Relaxed crystal structures

Pb3Se4 (Pm-3m), relaxed in r2SCAN+rVV10:
{"group": "Pm-3m", "cell": {"a": 5.908}, "sites": [["Pb", "3c", 0, 0.5, 0.5], ["Se", "1b", 0.5, 0.5, 0.5], ["Se", "3d", 0.5, 0, 0]]}

Pb3Se4 (C2/m), relaxed in r2SCAN+rVV10:
{"group": "C2/m", "cell": {"a": 7.626, "b": 4.363, "c": 12.36, "beta": 93.45}, "sites": [["Pb", "2a", 0, 0, 0], ["Pb", "4i", 0.4019, 0, 0.2892], ["Se", "4i", 0.6856, 0, 0.1413], ["Se", "4i", 0.0774, 0, 0.418]]}

Pb3Se4 (C2), relaxed in r2SCAN+rVV10:
{"group": "C2", "cell": {"a": 7.618, "b": 4.322, "c": 24.702, "beta": 91.69}, "sites": [["Se", "2a", 0, 0, 0], ["Pb", "4c", 0.3422, -0.014, 0.0716], ["Se", "4c", 0.6777, -0.0008, 0.1429], ["Pb", "4c", 0.028, -0.0216, 0.2149], ["Se", "4c", 0.357, -0.0051, 0.2859], ["Pb", "4c", 0.723, -0.0485, 0.3598], ["Se", "4c", 0.0472, -0.0376, 0.4266], ["Se", "2b", 0, 0.3115, 0.5]]}

Pb3Se4 (C2/m), relaxed in r2SCAN+rVV10:
{"group": "I2/m", "cell": {"a": 14.182, "b": 4.396, "c": 6.749, "beta": 96.57}, "sites": [["Pb", "2c", 0, 0, 0.5], ["Pb", "4i", 0.2884, 0, 0.4924], ["Se", "4i", 0.353, 0, -0.107], ["Se", "4i", 0.0758, 0, 0.0943]]}

Pb3Se4 (P2), relaxed in r2SCAN+rVV10:
{"group": "P2", "cell": {"a": 4.426, "b": 4.286, "c": 31.873, "beta": 90.33}, "sites": [["Pb", "1a", 0, 0, 0], ["Se", "1c", 0.5, 0.5001, 0], ["Se", "2e", 0.0037, 0.0001, 0.0967], ["Pb", "2e", 0.5004, 0.5, 0.0966], ["Pb", "2e", -0.0027, 0, 0.1919], ["Se", "2e", 0.5092, 0.4999, 0.1915], ["Se", "2e", 0.0101, -0.0002, 0.2912], ["Pb", "2e", 0.4984, 0.4995, 0.2903], ["Pb", "2e", -0.0152, 0.0109, 0.3835], ["Se", "2e", 0.5215, 0.4957, 0.382], ["Se", "2e", 0.1619, 0.453, 0.4699], ["Se", "1d", 0.5, 0.0849, 0.5]]}

Pb3Se4 (C2), relaxed in r2SCAN+rVV10:
{"group": "C2", "cell": {"a": 7.531, "b": 4.335, "c": 135.597, "beta": 90.34}, "sites": [["Pb", "2a", 0, 0, 0], ["Se", "4c", 0.3344, -0.0003, 0.0131], ["Pb", "4c", 0.6688, 0, 0.0261], ["Se", "4c", 0.0032, -0.0003, 0.0392], ["Pb", "4c", 0.3377, 0, 0.0523], ["Se", "4c", 0.6719, -0.0003, 0.0654], ["Pb", "4c", 0.0065, -0.0001, 0.0784], ["Se", "4c", 0.3407, -0.0003, 0.0915], ["Pb", "4c", 0.6754, -0.0001, 0.1046], ["Se", "4c", 0.0095, -0.0003, 0.1177], ["Pb", "4c", 0.3443, -0.0001, 0.1307], ["Se", "4c", 0.6783, -0.0004, 0.1438], ["Pb", "4c", 0.0131, -0.0001, 0.1569], ["Se", "4c", 0.3471, -0.0004, 0.17], ["Pb", "4c", 0.6819, 0, 0.183], ["Se", "4c", 0.0159, -0.0005, 0.1961], ["Pb", "4c", 0.3507, 0.0001, 0.2092], ["Se", "4c", 0.6847, -0.0005, 0.2223], ["Pb", "4c", 0.0195, 0.0001, 0.2353], ["Se", "4c", 0.3535, -0.0006, 0.2484], ["Pb", "4c", 0.6885, -0.0001, 0.2615], ["Se", "4c", 0.0224, -0.0007, 0.2746], ["Pb", "4c", 0.3577, -0.0007, 0.2877], ["Se", "4c", 0.6913, -0.0009, 0.3007], ["Pb", "4c", 0.0272, -0.0021, 0.3138], ["Se", "4c", 0.3602, -0.0012, 0.3269], ["Pb", "4c", 0.6972, -0.005, 0.34], ["Se", "4c", 0.0294, -0.0018, 0.353], ["Pb", "4c", 0.3687, -0.0108, 0.3661], ["Se", "4c", 0.6989, -0.0032, 0.3792], ["Pb", "4c", 0.0436, -0.0228, 0.3923], ["Se", "4c", 0.3701, -0.0082, 0.4054], ["Pb", "4c", 0.7295, -0.0534, 0.4189], ["Se", "4c", 0.0527, -0.0444, 0.4312], ["Se", "4c", -0.0232, 0.2878, 0.4448], ["Se", "4c", -0.1214, -0.0631, 0.4569], ["Se", "4c", 0.1091, -0.075, 0.4692], ["Se", "4c", -0.0025, 0.2631, 0.4815], ["Se", "4c", -0.1138, -0.0775, 0.4938]]}

Pb3Se4 (I212121), relaxed in r2SCAN+rVV10:
{"group": "I2_12_12_1", "cell": {"a": 9.96, "b": 8.603, "c": 9.247}, "sites": [["Pb", "4a", 0.453, 0, 0.25], ["Pb", "4b", 0.25, 0.4186, 0], ["Pb", "4c", 0, 0.25, 0.394], ["Se", "8d", 0.0489, 0.1207, 0.0734], ["Se", "8d", 0.3083, 0.2962, 0.3215]]}

Pb3Se4 (P2), relaxed in r2SCAN+rVV10:
{"group": "P2", "cell": {"a": 4.418, "b": 4.296, "c": 95.428, "beta": 89.72}, "sites": [["Se", "1a", 0, 0, 0], ["Pb", "1c", 0.5, 0.5, 0], ["Pb", "2e", -0.0034, 0, 0.0322], ["Se", "2e", 0.4966, 0.5, 0.0322], ["Se", "2e", -0.0067, 0, 0.0643], ["Pb", "2e", 0.4931, 0.4999, 0.0643], ["Pb", "2e", -0.0104, -0.0001, 0.0965], ["Se", "2e", 0.4899, 0.5, 0.0965], ["Se", "2e", -0.0135, 0, 0.1286], ["Pb", "2e", 0.486, 0.4999, 0.1286], ["Pb", "2e", -0.0176, -0.0001, 0.1608], ["Se", "2e", 0.4831, 0.5, 0.1608], ["Se", "2e", -0.0203, 0, 0.193], ["Pb", "2e", 0.4785, 0.4999, 0.193], ["Pb", "2e", -0.0255, -0.0001, 0.2251], ["Se", "2e", 0.4763, 0.5, 0.2251], ["Se", "2e", -0.0273, 0, 0.2573], ["Pb", "2e", 0.4703, 0.4999, 0.2573], ["Pb", "2e", -0.0346, -0.0001, 0.2893], ["Se", "2e", 0.4696, 0.5, 0.2893], ["Se", "2e", -0.0346, 0, 0.3218], ["Pb", "2e", 0.4604, 0.4998, 0.3217], ["Pb", "2e", -0.0487, -0.0001, 0.3535], ["Se", "2e", 0.4638, 0.4998, 0.3534], ["Se", "2e", -0.0427, -0.0005, 0.3867], ["Pb", "2e", 0.4447, 0.4991, 0.3863], ["Pb", "2e", -0.0743, 0.0122, 0.4176], ["Se", "2e", 0.4625, 0.4954, 0.417], ["Se", "2e", 0.1115, 0.4561, 0.4461], ["Se", "2e", 0.4533, 0.0856, 0.4558], ["Se", "2e", 0.7862, 0.4487, 0.4661], ["Se", "2e", 0.1607, 0.9515, 0.4901], ["Se", "1d", 0.5, 0.5873, 0.5]]}

Pb3Se4 (P21), relaxed in r2SCAN+rVV10:
{"group": "P2_1", "cell": {"a": 4.419, "b": 4.294, "c": 63.655, "beta": 91.76}, "sites": [["Pb", "2a", 0.1012, 0, 0.0906], ["Pb", "2a", 0.1238, 0.9878, 0.1868], ["Pb", "2a", 0.1584, 0.9876, 0.2831], ["Pb", "2a", 0.1982, 0.9874, 0.3795], ["Pb", "2a", 0.2395, 0.9873, 0.4759], ["Pb", "2a", 0.2812, 0.9873, 0.5724], ["Pb", "2a", 0.3222, 0.9875, 0.6689], ["Pb", "2a", 0.3615, 0.9876, 0.7655], ["Pb", "2a", 0.3947, 0.9873, 0.8624], ["Se", "2a", 0.0922, 0.988, 0.137], ["Se", "2a", 0.1115, 0.9429, 0.952], ["Se", "2a", 0.1335, 0.9878, 0.2344], ["Se", "2a", 0.1756, 0.9876, 0.3311], ["Se", "2a", 0.1985, 0.4329, 0.0179], ["Se", "2a", 0.218, 0.9874, 0.4276], ["Se", "2a", 0.2606, 0.9874, 0.5241], ["Se", "2a", 0.3031, 0.9875, 0.6205], ["Se", "2a", 0.3457, 0.9877, 0.7169], ["Se", "2a", 0.3891, 0.9878, 0.8129], ["Se", "2a", 0.4364, 0.9841, 0.9083], ["Se", "2a", 0.4609, 0.5716, 0.9664]]}
